Relaxed crystal structures

Be3Al4O9 (P-1), relaxed in r2SCAN:
{"group": "P-1", "cell": {"a": 7.185, "b": 8.329, "c": 6.643, "alpha": 51.02, "beta": 104.48, "gamma": 77.91}, "sites": [["Al", "1a", 0, 0, 0], ["Al", "1h", 0.5, 0.5, 0.5], ["Al", "2i", 0.9688, 0.3561, 0.9727], ["Al", "2i", 0.179, 0.0381, 0.5601], ["Al", "2i", 0.5093, 0.1578, 0.5056], ["Be", "2i", 0.4929, 0.5385, 0.1121], ["Be", "2i", 0.4886, 0.852, 0.1109], ["Be", "2i", 0.8875, 0.4781, 0.3828], ["O", "2i", 0.9718, 0.0599, 0.2404], ["O", "2i", 0.2939, 0.1375, 0.3024], ["O", "2i", 0.6187, 0.2765, 0.2368], ["O", "2i", 0.9786, 0.3838, 0.249], ["O", "2i", 0.3342, 0.4817, 0.258], ["O", "2i", 0.6299, 0.5945, 0.2628], ["O", "2i", 0.9842, 0.6921, 0.2545], ["O", "2i", 0.3164, 0.8258, 0.2406], ["O", "2i", 0.6127, 0.9419, 0.2357]]}

Mg3Ga4O9 (C2/m), relaxed in r2SCAN:
{"group": "C2/m", "cell": {"a": 37.428, "b": 3.002, "c": 5.809, "beta": 94.44}, "sites": [["Mg", "2a", 0, 0, 0], ["Mg", "2c", 0, 0, 0.5], ["Mg", "4i", 0.221, 0, 0.1204], ["Mg", "4i", 0.2211, 0, 0.5969], ["Ga", "4i", 0.5587, 0, 0.2793], ["Ga", "4i", 0.0835, 0, 0.7916], ["Ga", "4i", 0.1392, 0, 0.3198], ["Ga", "4i", 0.6637, 0, 0.8323], ["O", "4i", 0.5063, 0, 0.2531], ["O", "4i", 0.0565, 0, 0.0457], ["O", "4i", 0.0565, 0, 0.5107], ["O", "4i", 0.6115, 0, 0.8052], ["O", "4i", 0.611, 0, 0.3057], ["O", "4i", 0.1657, 0, 0.6039], ["O", "4i", 0.1654, 0, 0.0609], ["O", "4i", 0.7243, 0, 0.3559], ["O", "4i", 0.718, 0, 0.8609]]}

Ni3Al4O9 (C2/m), relaxed in r2SCAN:
{"group": "C2/m", "cell": {"a": 36.278, "b": 2.929, "c": 5.663, "beta": 94.48}, "sites": [["Ni", "2a", 0, 0, 0], ["Ni", "2c", 0, 0, 0.5], ["Ni", "4i", 0.2204, 0, 0.1157], ["Ni", "4i", 0.2201, 0, 0.6011], ["Al", "4i", 0.5596, 0, 0.2797], ["Al", "4i", 0.0829, 0, 0.7915], ["Al", "4i", 0.1384, 0, 0.3192], ["Al", "4i", 0.6617, 0, 0.8307], ["O", "4i", 0.5079, 0, 0.254], ["O", "4i", 0.058, 0, 0.0497], ["O", "4i", 0.058, 0, 0.5083], ["O", "4i", 0.6097, 0, 0.8053], ["O", "4i", 0.6115, 0, 0.3054], ["O", "4i", 0.1628, 0, 0.6045], ["O", "4i", 0.1631, 0, 0.0589], ["O", "4i", 0.7245, 0, 0.355], ["O", "4i", 0.7147, 0, 0.8591]]}

Ni3Cr4O9 (C2/c), relaxed in r2SCAN:
{"group": "C2/c", "cell": {"a": 8.699, "b": 5.013, "c": 14.107, "beta": 89.81}, "sites": [["Ni", "4a", 0, 0, 0], ["Ni", "8f", 0.3262, 0.0127, 0.0006], ["Cr", "8f", 0.0008, 0.6646, 0.1632], ["Cr", "8f", 0.3336, 0.6671, 0.178], ["O", "4e", 0, 0.9823, 0.25], ["O", "8f", 0.1583, 0.5074, 0.2499], ["O", "8f", 0.6713, 0.3035, 0.0858], ["O", "8f", 0.9835, 0.3412, 0.0848], ["O", "8f", 0.3451, 0.351, 0.0867]]}

Ni3Al4O9 (Cm), relaxed in r2SCAN:
{"group": "Cm", "cell": {"a": 25.979, "b": 2.905, "c": 8.037, "beta": 99.08}, "sites": [["Ni", "2a", 0.556, 0, 0.528], ["Ni", "2a", 0.4468, 0, 0.4734], ["Ni", "2a", 0.6645, 0, 0.5784], ["Ni", "2a", 0.3384, 0, 0.4144], ["Ni", "2a", 0.2214, 0, 0.3422], ["Ni", "2a", 0.7827, 0, 0.6487], ["Al", "2a", 0.6125, 0, 0.9313], ["Al", "2a", 0.39, 0, 0.816], ["Al", "2a", 0.5019, 0, 0.1225], ["Al", "2a", 0.0015, 0, 0.7695], ["Al", "2a", 0.1112, 0, 0.2849], ["Al", "2a", 0.8938, 0, 0.1716], ["Al", "2a", 0.2206, 0, 0.864], ["Al", "2a", 0.7812, 0, 0.122], ["O", "2a", 0.0016, 0, 0.0021], ["O", "2a", 0.1134, 0, 0.0535], ["O", "2a", 0.8895, 0, 0.9405], ["O", "2a", 0.2353, 0, 0.1027], ["O", "2a", 0.7684, 0, 0.8878], ["O", "2a", 0.0012, 0, 0.5366], ["O", "2a", 0.11, 0, 0.5188], ["O", "2a", 0.8927, 0, 0.4028], ["O", "2a", 0.2226, 0, 0.6232], ["O", "2a", 0.7794, 0, 0.3633], ["O", "2a", 0.5524, 0, 0.7889], ["O", "2a", 0.451, 0, 0.738], ["O", "2a", 0.5606, 0, 0.2666], ["O", "2a", 0.4422, 0, 0.2043], ["O", "2a", 0.6697, 0, 0.8369], ["O", "2a", 0.3359, 0, 0.658], ["O", "2a", 0.662, 0, 0.3247], ["O", "2a", 0.3375, 0, 0.1559]]}

Ca3Sc4O9 (C2/m), relaxed in PBEsol:
{"group": "C2/m", "cell": {"a": 10.48, "b": 3.104, "c": 12.022, "beta": 102.19}, "sites": [["Ca", "2a", 0, 0, 0], ["Ca", "4i", 0.5573, 0, 0.2857], ["Sc", "4i", 0.7678, 0, 0.1291], ["Sc", "4i", 0.8501, 0, 0.4367], ["O", "4i", 0.8973, 0, 0.2809], ["O", "4i", 0.3623, 0, 0.0547], ["O", "4i", 0.1485, 0, 0.1654], ["O", "4i", 0.2127, 0, 0.405], ["O", "2d", 0, 0.5, 0.5]]}

Mg3Sc4O9 (C2/m), relaxed in PBEsol:
{"group": "C2/m", "cell": {"a": 9.935, "b": 2.985, "c": 11.767, "beta": 102.56}, "sites": [["Mg", "2a", 0, 0, 0], ["Mg", "4i", 0.5558, 0, 0.2784], ["Sc", "4i", 0.7685, 0, 0.1269], ["Sc", "4i", 0.8507, 0, 0.4327], ["O", "4i", 0.9134, 0, 0.2779], ["O", "4i", 0.372, 0, 0.0491], ["O", "4i", 0.1382, 0, 0.162], ["O", "4i", 0.2036, 0, 0.3973], ["O", "2d", 0, 0.5, 0.5]]}

Ni3Al4O9 (C2/m), relaxed in r2SCAN:
{"group": "C2/m", "cell": {"a": 35.644, "b": 2.934, "c": 5.7, "beta": 94.67}, "sites": [["Ni", "4i", 0.5008, 0, 0.2505], ["Ni", "4i", 0.0592, 0, 0.0238], ["Ni", "4i", 0.0593, 0, 0.5389], ["Al", "4i", 0.6191, 0, 0.3109], ["Al", "4i", 0.1416, 0, 0.8237], ["Al", "4i", 0.1994, 0, 0.3531], ["Al", "4i", 0.7209, 0, 0.848], ["O", "2a", 0, 0, 0], ["O", "2c", 0, 0, 0.5], ["O", "4i", 0.5648, 0, 0.2848], ["O", "4i", 0.5558, 0, 0.7798], ["O", "4i", 0.1172, 0, 0.085], ["O", "4i", 0.1177, 0, 0.5363], ["O", "4i", 0.672, 0, 0.3339], ["O", "4i", 0.6686, 0, 0.8415], ["O", "4i", 0.2219, 0, 0.6411], ["O", "4i", 0.2253, 0, 0.0926]]}

Ni3Al4O9 (P-1), relaxed in r2SCAN:
{"group": "P-1", "cell": {"a": 5.671, "b": 5.783, "c": 18.185, "alpha": 94.6, "beta": 94.47, "gamma": 90}, "sites": [["Al", "1a", 0, 0, 0], ["Al", "1c", 0, 0.5, 0], ["Al", "2i", 0.5146, 0.2647, 0.0585], ["Al", "2i", 0.0405, 0.291, 0.1621], ["Al", "2i", 0.0695, 0.8198, 0.2786], ["Al", "2i", 0.5553, 0.0517, 0.2214], ["Al", "2i", 0.5553, 0.5598, 0.2213], ["Al", "2i", 0.3309, 0.3323, 0.328], ["Al", "2i", 0.8332, 0.3323, 0.328], ["Ni", "2i", 0.278, 0.7779, 0.1106], ["Ni", "2i", 0.7772, 0.7779, 0.1106], ["Ni", "2i", 0.1113, 0.0994, 0.4408], ["Ni", "2i", 0.6084, 0.0962, 0.4375], ["Ni", "2i", 0.1117, 0.6181, 0.4427], ["Ni", "2i", 0.6084, 0.6207, 0.4366], ["O", "2i", 0.234, 0.2505, 0.0021], ["O", "2i", 0.767, 0.2505, 0.0021], ["O", "2i", 0.026, 0.0273, 0.1039], ["O", "2i", 0.026, 0.5252, 0.1039], ["O", "2i", 0.5293, 0.0321, 0.1173], ["O", "2i", 0.5293, 0.5271, 0.1172], ["O", "2i", 0.317, 0.3059, 0.22], ["O", "2i", 0.7931, 0.3059, 0.22], ["O", "2i", 0.3251, 0.806, 0.2233], ["O", "2i", 0.7864, 0.806, 0.2232], ["O", "2i", 0.0812, 0.1053, 0.3248], ["O", "2i", 0.5805, 0.1179, 0.3216], ["O", "2i", 0.0814, 0.5587, 0.3256], ["O", "2i", 0.5806, 0.5441, 0.3218], ["O", "2i", 0.3578, 0.3606, 0.4316], ["O", "2i", 0.8582, 0.3609, 0.432], ["O", "2i", 0.3622, 0.857, 0.4503], ["O", "2i", 0.8627, 0.8568, 0.4484]]}
